Relaxed structures: Pnma GdAlO3(100) on Ia-3 Gd2O3(110)

2 cells of GdAlO3(100) on 1 of Gd2O3(110), with [01-1] along [1-1-1]; the film is strained by +2.8% and +2.4% in the plane and −1.1% along its normal. The learned potential PET-MAD placed the film on the substrate, for up to three pairs of terminations. DFT then relaxed up to 6 Å on each side of the interface, with the rest of the substrate held and the rest of the film rigid, and the same atoms of each slab alone.

The interface (28 Al, 68 Gd and 144 O atoms), relaxed in r2SCAN+rVV10:
240
Lattice="9.281 0 0 -3.0936 8.7502 0 0 0 50.4" pbc="T T F"
O 5.227 0.868 7.01
O 5.501 8.121 7.05
Gd 1.771 5.185 7.082
O 3.972 5.198 7.128
O -0.416 5.6 7.24
Gd 4.447 2.975 7.277
Gd -1.784 7.336 7.281
Gd 7.387 1.198 7.433
O 2.098 3.131 7.354
O 6.569 3.303 7.416
Gd 4.451 6.703 8.629
O -0.764 8.646 8.609
O 2.084 6.516 8.751
O -0.491 2.303 8.902
Gd -1.507 4.33 8.866
Gd 1.518 8.736 8.93
O 6.686 6.398 9.037
Gd 1.705 2.024 9.21
O 6.862 0.111 9.275
O 4.056 2.179 9.277
Gd -1.333 7.495 10.633
O 6.68 3.291 10.674
O 4.108 5.671 10.651
Gd 7.919 1.392 10.839
O -0.475 5.331 10.762
Gd 1.743 5.739 10.848
O 2.074 3.516 10.91
O 0.865 0.794 11.011
O 0.834 7.917 10.995
Gd 4.456 3.443 11.069
Gd 7.54 4.512 12.441
O 3.95 8.743 12.359
O -2.355 6.801 12.454
O 3.833 1.873 12.584
Gd 1.547 2.188 12.678
Gd 4.641 6.563 12.678
O -0.739 2.502 12.773
O 2.355 6.324 12.903
Gd 1.741 8.613 12.916
O 5.331 4.383 12.998
Gd 7.928 0.957 14.335
O 2.238 3.554 14.407
O -0.856 5.189 14.42
O 1.01 0.875 14.501
Gd 4.447 3.007 14.573
Gd -1.741 7.382 14.573
O 0.489 7.807 14.645
O 5.699 1.107 14.739
O 5.177 7.485 14.726
Gd 1.353 5.606 14.811
O 5.448 4.3 16.148
O 8.271 2.14 16.242
Gd 1.353 2.325 16.23
O 2.605 6.7 16.373
Gd 4.641 0 16.468
Gd -1.547 4.375 16.468
O 3.582 2.05 16.562
Gd 4.835 6.426 16.705
O -2.083 6.61 16.692
O 0.739 4.45 16.787
Gd 4.835 3.144 18.124
O 1.01 1.265 18.209
O 0.489 7.643 18.196
O 5.699 0.943 18.29
Gd 7.928 1.368 18.362
Gd 1.741 5.743 18.362
O 5.177 7.875 18.434
O 7.043 3.562 18.515
O 3.95 5.196 18.528
Gd -1.741 7.794 18.599
O 0.844 4.362 19.912
Gd 4.437 0.149 20.024
O 3.847 2.43 20.048
Gd 1.547 2.187 20.229
O 6.935 6.246 20.17
Gd 4.659 6.553 20.257
O 2.377 6.899 20.327
O 8.531 1.931 20.478
Gd -1.347 4.221 20.463
O -0.88 8.747 20.59
Gd 1.79 5.356 21.889
O 5.308 0.854 22.022
O 4.137 5.237 22.055
O 5.329 7.903 22.057
Gd 4.437 3.008 22.216
O 2.147 3.139 22.24
O 6.653 3.44 22.22
Gd -1.747 7.365 22.214
O -0.47 5.488 22.296
Gd 7.537 1.206 22.435
O -0.714 8.693 23.621
O -0.409 2.414 23.658
O 2.144 6.58 23.669
Gd 4.402 6.738 23.82
Gd -1.467 4.336 23.863
Gd 1.686 1.947 24.015
Gd 1.522 8.654 23.959
O 6.662 6.297 24.32
O 6.943 0.119 24.476
O 3.987 2.294 24.492
O -1.352 4.362 26.105
O 4.434 6.597 26.08
O 1.461 2.441 26.157
O 1.605 8.693 26.176
Gd 6.703 6.317 26.591
Gd 3.745 2.025 26.734
Gd 3.814 8.722 26.786
O 8.208 1.816 27.023
O 5.503 4.445 27.149
O 1.908 6.096 27.108
O 2.337 0.201 27.185
Al 0.671 1.147 27.227
Al 6.995 3.224 27.217
Al 3.661 5.49 27.243
Gd 0.618 4.242 27.344
Al 0.743 7.567 27.266
O 6.107 8.294 27.918
O 5.758 2.015 27.986
O 3.069 3.924 28.045
O -0.538 6.435 28.008
O 1.039 2.107 28.701
O 7.757 3.928 28.681
O 4.178 6.367 28.694
O 1.426 8.288 28.739
Gd 5.288 4.277 29.486
Gd -0.895 8.659 29.494
O 7.063 0.21 29.567
Al 5.323 0.972 29.619
O 0.906 4.651 29.62
Al 5.27 7.573 29.6
O 3.538 1.795 29.727
Al 2.211 3.194 29.691
Al -0.907 5.401 29.671
O 6.612 6.16 29.744
Gd 8.364 2.071 29.916
Gd 2.247 6.528 29.923
O 5.947 2.432 30.743
O -2.857 8.654 30.732
O 3.359 4.254 30.772
O -0.277 6.825 30.77
O 1.298 2.444 31.197
O -1.302 4.272 31.189
O 4.37 6.821 31.186
O 1.803 8.646 31.198
Gd 3.79 2.154 32.083
Gd 6.884 6.529 32.083
O 8.118 1.7 32.189
O 1.931 6.075 32.189
Al 0.656 1.009 32.276
Al 6.844 3.197 32.276
Al 3.75 5.384 32.276
Al 0.657 7.572 32.276
O 2.476 0.317 32.361
O 5.569 4.692 32.361
Gd 0.614 4.238 32.467
Gd 3.708 8.613 32.467
O 5.663 2.14 33.401
O 3.186 3.916 33.414
O -0.524 6.515 33.401
O 6.28 8.291 33.414
O 7.824 3.916 33.748
O 1.637 8.291 33.748
O 1.023 2.141 33.757
O 4.117 6.516 33.757
Gd 5.256 4.238 34.694
Gd -0.932 8.613 34.694
O 7.116 0.318 34.796
O 0.928 4.693 34.796
Al 5.297 1.009 34.885
Al 2.203 3.196 34.884
Al -0.89 5.384 34.885
Al 5.296 7.571 34.884
O 3.478 1.699 34.972
O 6.571 6.074 34.972
Gd 8.43 2.153 35.077
Gd 2.243 6.528 35.077
O 5.862 2.474 36.022
O 3.382 4.25 36.014
O -0.325 6.85 36.022
O -2.806 8.625 36.014
O 1.22 2.474 36.356
O -1.258 4.251 36.367
O 4.314 6.85 36.356
O 1.835 8.626 36.367
Gd 3.79 2.154 37.302
Gd 6.884 6.529 37.302
O 8.118 1.7 37.407
O 1.931 6.075 37.407
Al 0.656 1.009 37.495
Al 6.844 3.197 37.495
Al 3.75 5.384 37.495
Al 0.657 7.572 37.495
O 2.476 0.317 37.58
O 5.569 4.692 37.58
Gd 0.614 4.238 37.686
Gd 3.708 8.613 37.686
O 5.666 2.118 38.562
O 3.127 3.91 38.562
O -0.521 6.493 38.562
O 6.221 8.285 38.562
O 1.037 2.145 38.994
O 7.782 3.935 38.992
O 4.13 6.52 38.994
O 1.595 8.31 38.992
Gd 5.28 4.271 39.844
Gd -0.907 8.647 39.844
O 7.093 0.271 40.063
Al 5.275 1.024 40.105
Al 2.224 3.183 40.102
O 0.906 4.647 40.063
Al -0.912 5.399 40.105
Al 5.318 7.558 40.102
O 3.486 1.731 40.19
O 6.58 6.106 40.19
Gd 8.452 2.193 40.318
Gd 2.265 6.568 40.318
O 5.934 2.499 41.066
O 3.392 4.297 41.066
O -0.253 6.874 41.066
O -2.795 8.672 41.066
O 1.302 2.437 41.691
O -1.308 4.281 41.689
O 4.396 6.812 41.691
O 1.786 8.656 41.689
Al 0.664 0.836 42.589
O 8.23 1.88 42.569
Gd 3.769 2.132 42.58
Al 6.676 3.146 42.588
Al 3.758 5.211 42.589
O 2.043 6.255 42.569
Gd 6.862 6.507 42.58
Al 0.489 7.521 42.588
Gd 6.971 0.096 42.824
O 2.462 0.283 42.81
Gd 0.784 4.471 42.824
O 5.556 4.658 42.81
O 5.779 1.893 43.572
O 2.875 3.95 43.572
O -0.408 6.268 43.572
O 5.969 8.325 43.572

The strained slab of Pnma GdAlO3(100) alone (28 Al, 28 Gd and 84 O atoms), relaxed in r2SCAN+rVV10:
140
Lattice="9.281 0 0 -3.0936 8.7502 0 0 0 30.72" pbc="T T F"
O 4.809 0.123 6.641
O 1.535 2.438 6.641
O -1.378 4.498 6.641
O 4.629 6.813 6.641
O 8.157 1.768 7.434
Gd 3.637 1.937 7.419
O 1.97 6.143 7.434
Gd 6.73 6.313 7.419
O 2.35 0.118 7.634
Al 0.664 1.192 7.635
Al 7.02 3.261 7.635
Gd 0.643 4.266 7.64
O 5.444 4.493 7.634
Al 3.757 5.568 7.635
Al 0.832 7.636 7.635
Gd 3.737 8.642 7.64
O 5.762 2.122 8.56
O 3.102 4.003 8.56
O -0.426 6.497 8.56
O 6.196 8.378 8.56
O 1.056 2.11 9.146
O 7.754 3.936 9.146
O 4.15 6.485 9.146
O 1.567 8.311 9.146
Gd 5.25 4.219 9.928
Gd -0.937 8.594 9.928
O 7.092 0.261 10.07
Al 5.328 1.001 10.134
O 3.526 1.779 10.123
Al 2.19 3.22 10.137
O 0.904 4.636 10.07
Al -0.859 5.376 10.134
O 6.619 6.154 10.123
Al 5.283 7.595 10.137
Gd 8.407 2.119 10.373
Gd 2.22 6.494 10.373
O 5.914 2.438 11.256
O 3.352 4.247 11.256
O -0.274 6.814 11.256
O -2.836 8.622 11.256
O 1.291 2.447 11.661
O -1.293 4.271 11.66
O 4.385 6.822 11.661
O 1.801 8.646 11.66
Gd 3.795 2.157 12.559
Gd 6.889 6.532 12.559
O 8.123 1.703 12.665
O 1.936 6.078 12.665
O 2.481 0.32 12.837
Al 0.661 1.012 12.753
Al 6.849 3.2 12.752
O 5.574 4.695 12.837
Al 3.755 5.387 12.753
Al 0.662 7.575 12.752
Gd 0.619 4.241 12.944
Gd 3.713 8.616 12.944
O 5.668 2.143 13.877
O 3.191 3.919 13.89
O -0.52 6.518 13.877
O 6.284 8.294 13.89
O 1.028 2.144 14.233
O 7.829 3.919 14.224
O 4.122 6.519 14.233
O 1.642 8.294 14.224
Gd 5.261 4.241 15.17
Gd -0.927 8.616 15.17
O 7.121 0.321 15.272
O 0.933 4.696 15.272
Al 5.302 1.012 15.361
O 3.483 1.702 15.448
Al 2.208 3.199 15.36
Al -0.885 5.387 15.361
O 6.576 6.077 15.448
Al 5.301 7.574 15.36
Gd 8.435 2.156 15.553
Gd 2.248 6.531 15.553
O 5.867 2.478 16.498
O 3.387 4.253 16.49
O -0.32 6.853 16.498
O -2.801 8.628 16.49
O 1.225 2.478 16.832
O -1.254 4.254 16.843
O 4.319 6.853 16.832
O 1.84 8.629 16.843
Gd 3.795 2.157 17.778
Gd 6.889 6.532 17.778
O 8.123 1.703 17.884
O 1.936 6.078 17.884
Al 0.661 1.012 17.971
Al 6.849 3.2 17.971
Al 3.755 5.387 17.971
Al 0.662 7.575 17.971
O 2.481 0.32 18.056
O 5.574 4.695 18.056
Gd 0.619 4.241 18.162
Gd 3.713 8.616 18.162
O 5.671 2.121 19.038
O 3.132 3.913 19.038
O -0.517 6.496 19.038
O 6.226 8.288 19.038
O 1.042 2.148 19.47
O 7.787 3.938 19.468
O 4.135 6.523 19.47
O 1.6 8.313 19.468
Gd 5.285 4.274 20.32
Gd -0.902 8.65 20.32
O 7.098 0.274 20.539
O 0.911 4.649 20.539
Al 5.28 1.027 20.581
Al 2.229 3.186 20.578
Al -0.907 5.402 20.581
Al 5.323 7.561 20.578
O 3.491 1.734 20.667
O 6.585 6.109 20.667
Gd 8.457 2.196 20.794
Gd 2.27 6.571 20.794
O 5.939 2.502 21.542
O 3.397 4.3 21.543
O -0.248 6.877 21.542
O -2.79 8.675 21.543
O 1.307 2.44 22.168
O -1.303 4.284 22.165
O 4.401 6.815 22.168
O 1.791 8.659 22.165
O 8.235 1.883 23.045
O 2.047 6.258 23.045
Al 0.669 0.839 23.065
Gd 3.774 2.135 23.057
Al 6.681 3.149 23.064
Al 3.762 5.214 23.065
Gd 6.867 6.51 23.057
Al 0.494 7.524 23.064
Gd 6.976 0.099 23.3
O 2.467 0.286 23.286
Gd 0.789 4.474 23.3
O 5.561 4.661 23.286
O 5.784 1.896 24.048
O 2.88 3.953 24.048
O -0.403 6.271 24.048
O 5.974 8.328 24.048

The interface (28 Al, 68 Gd and 144 O atoms), relaxed in r2SCAN+rVV10:
240
Lattice="9.281 0 0 -3.0936 8.7502 0 0 0 50.4" pbc="T T F"
O 3.855 2.333 7.034
O 0.876 4.303 6.968
Gd 4.344 0.209 7.167
O 6.716 5.975 7.199
O 2.48 7.079 7.247
Gd 1.564 2.264 7.342
Gd 4.66 6.597 7.357
O -0.645 2.017 7.539
Gd -1.237 4.229 7.503
O 2.286 0.023 7.568
Gd 1.751 5.41 8.661
O 5.322 0.85 8.95
O 4.087 5.288 8.938
O 5.312 7.934 8.875
Gd 4.469 3.035 9.043
Gd -1.749 7.345 8.951
O 2.132 3.162 9.242
O 6.683 3.417 9.173
O -0.466 5.474 9.186
Gd 7.563 1.28 9.274
O -0.739 8.64 10.586
O 2.097 6.539 10.666
Gd 4.433 6.73 10.711
O -0.471 2.337 10.843
Gd 4.632 0 10.936
Gd -1.538 4.38 10.925
O 6.663 6.421 10.985
O 6.93 0.077 11.243
Gd 1.75 2.035 11.151
O 4.095 2.215 11.16
Gd -1.353 7.519 12.525
O 6.676 3.268 12.596
O 4.104 5.64 12.609
O -0.489 5.319 12.691
Gd 7.928 1.368 12.762
O 2.084 3.5 12.834
Gd 1.741 5.743 12.762
O 0.856 0.821 12.928
O 0.856 7.937 12.916
Gd 4.447 3.418 13
O 3.95 8.743 14.337
Gd 7.54 4.512 14.419
O -2.355 6.801 14.432
O 3.833 1.873 14.562
Gd 1.547 2.188 14.657
Gd 4.641 6.563 14.657
O -0.739 2.502 14.751
O 2.355 6.324 14.882
Gd 1.741 8.613 14.894
O 5.331 4.383 14.976
Gd 7.928 0.957 16.314
O 2.238 3.554 16.385
O -0.856 5.189 16.398
O 1.01 0.875 16.48
Gd 4.447 3.007 16.551
Gd -1.741 7.382 16.551
O 0.489 7.807 16.623
O 5.699 1.107 16.717
O 5.177 7.485 16.704
Gd 1.353 5.606 16.789
O 5.448 4.3 18.126
O 8.271 2.14 18.221
Gd 1.353 2.325 18.208
Gd 4.641 0 18.446
Gd -1.547 4.375 18.446
O 2.605 6.7 18.351
O 3.582 2.05 18.54
Gd 4.835 6.426 18.683
O -2.083 6.61 18.671
O 0.739 4.45 18.765
Gd 4.834 3.138 20.106
O 1.024 1.288 20.2
O 0.483 7.68 20.208
O 5.693 0.926 20.322
Gd 7.935 1.375 20.309
Gd 1.728 5.743 20.347
O 3.905 5.176 20.45
O 5.176 7.886 20.359
O 7.053 3.563 20.488
Gd -1.774 7.814 20.533
Gd 4.382 0.115 22.021
O 3.782 2.352 21.963
O 0.888 4.376 21.997
O 6.922 6.223 22.069
Gd 4.593 6.518 22.221
Gd 1.526 2.195 22.315
O 2.328 6.94 22.337
O 8.575 1.939 22.398
Gd -1.375 4.218 22.516
O 2.207 0.007 22.571
O 3.941 5.13 23.738
O 5.318 7.896 23.821
O 6.612 3.204 23.905
Gd 1.751 5.302 23.902
Gd -1.856 7.394 23.942
Gd 7.338 1.058 24.042
Gd 4.431 3.072 24.021
O -0.621 5.545 24.44
O 5.145 0.782 24.501
O 2.029 3.031 24.487
O 1.642 5.37 26.142
O 7.72 0.896 26.164
O 4.389 3.219 26.246
O -1.813 7.623 26.154
Gd -0.625 5.651 26.697
Gd 5.406 1.192 26.796
Gd 2.207 3.244 26.844
O 0.934 1.394 27.074
O 4.155 5.872 27.129
O 0.597 7.534 27.208
Al 2.182 0.004 27.263
Al 8.469 2.119 27.271
O 6.776 3.045 27.265
Al 5.306 4.387 27.285
Al 2.408 6.494 27.288
Gd 5.448 7.741 27.299
O 3.396 1.206 28.04
O -0.048 3.686 27.956
O 6.589 5.556 28.032
O 3.032 8.064 28.055
O 8.104 1.138 28.726
O 1.885 5.618 28.738
O -1.677 8.046 28.717
O 4.623 3.699 28.781
Gd 6.931 3.318 29.548
Gd 0.765 7.702 29.536
O 2.079 3.014 29.595
O 5.162 7.341 29.622
Al 6.953 0.032 29.71
Al 3.823 2.259 29.657
Al 0.792 4.408 29.653
Al -2.325 6.582 29.688
O 5.606 1.423 29.754
O -0.557 5.814 29.769
Gd 0.778 1.147 29.941
Gd 3.826 5.466 29.948
O 3.205 0.8 30.783
O -0.37 3.33 30.769
O 6.326 5.164 30.802
O 2.708 7.722 30.8
O 7.856 0.785 31.225
O 4.257 3.329 31.233
O 1.683 5.158 31.223
O -1.923 7.706 31.219
Gd 5.36 1.076 32.115
Gd -0.827 5.451 32.115
O 1.032 1.529 32.221
O 4.126 5.904 32.221
Al 2.307 0.032 32.308
Al 8.494 2.22 32.308
Al 5.4 4.407 32.308
Al 2.307 6.596 32.308
O 6.675 2.913 32.393
O 0.488 7.288 32.393
Gd 2.349 3.366 32.499
Gd 5.442 7.742 32.499
O 3.488 1.089 33.433
O -0.223 3.689 33.446
O 6.581 5.465 33.433
O 2.871 8.064 33.446
O 8.127 1.088 33.789
O 4.42 3.688 33.78
O 1.94 5.463 33.789
O -1.767 8.063 33.78
Gd 6.989 3.366 34.726
Gd 0.801 7.741 34.726
O 2.035 2.912 34.828
O 5.128 7.287 34.828
Al 6.948 0.033 34.916
Al 3.853 2.22 34.917
Al 0.76 4.409 34.916
Al 6.947 6.596 34.917
O 5.673 1.53 35.004
O -0.514 5.905 35.004
Gd 0.72 1.077 35.109
Gd 3.814 5.452 35.109
O -0.418 3.355 36.046
O 2.675 7.73 36.046
O 3.288 0.755 36.054
O 6.382 5.13 36.054
O 7.93 0.755 36.388
O 4.222 3.354 36.399
O 1.743 5.13 36.388
O -1.966 7.729 36.399
Gd 5.36 1.076 37.334
Gd -0.827 5.451 37.334
O 1.032 1.529 37.439
O 4.126 5.904 37.439
Al 2.307 0.032 37.527
Al 8.494 2.22 37.527
Al 5.4 4.407 37.527
Al 2.307 6.596 37.527
O 6.675 2.913 37.612
O 0.488 7.288 37.612
Gd 2.349 3.366 37.718
Gd 5.442 7.742 37.718
O 3.485 1.111 38.594
O -0.164 3.694 38.593
O 6.578 5.486 38.594
O 2.93 8.069 38.593
O 8.114 1.084 39.026
O 4.462 3.67 39.024
O 1.926 5.459 39.026
O -1.726 8.045 39.024
Gd 6.964 3.333 39.876
Gd 0.777 7.708 39.876
Al 6.926 0.047 40.134
Al 3.875 2.205 40.137
O 2.058 2.958 40.095
Al 0.739 4.422 40.134
Al -2.312 6.58 40.137
O 5.151 7.333 40.095
O 5.665 1.498 40.222
O -0.523 5.873 40.222
Gd 0.698 1.037 40.35
Gd 3.792 5.412 40.35
O 3.216 0.731 41.098
O -0.429 3.307 41.098
O 6.31 5.106 41.098
O 2.665 7.682 41.098
O 7.848 0.792 41.723
O 4.271 3.323 41.721
O 1.661 5.168 41.723
O -1.916 7.698 41.721
Al 2.474 0.083 42.62
Gd 5.382 1.097 42.612
O 0.921 1.349 42.601
Al -0.794 2.393 42.621
Al 5.568 4.458 42.62
Gd -0.805 5.473 42.612
O 4.014 5.724 42.601
Al 2.299 6.769 42.621
O 6.689 2.947 42.842
O 0.501 7.322 42.842
Gd 2.18 3.133 42.856
Gd 5.273 7.508 42.856
O 3.372 1.336 43.604
O 0.088 3.655 43.604
O 6.465 5.711 43.604
O 3.182 8.03 43.604
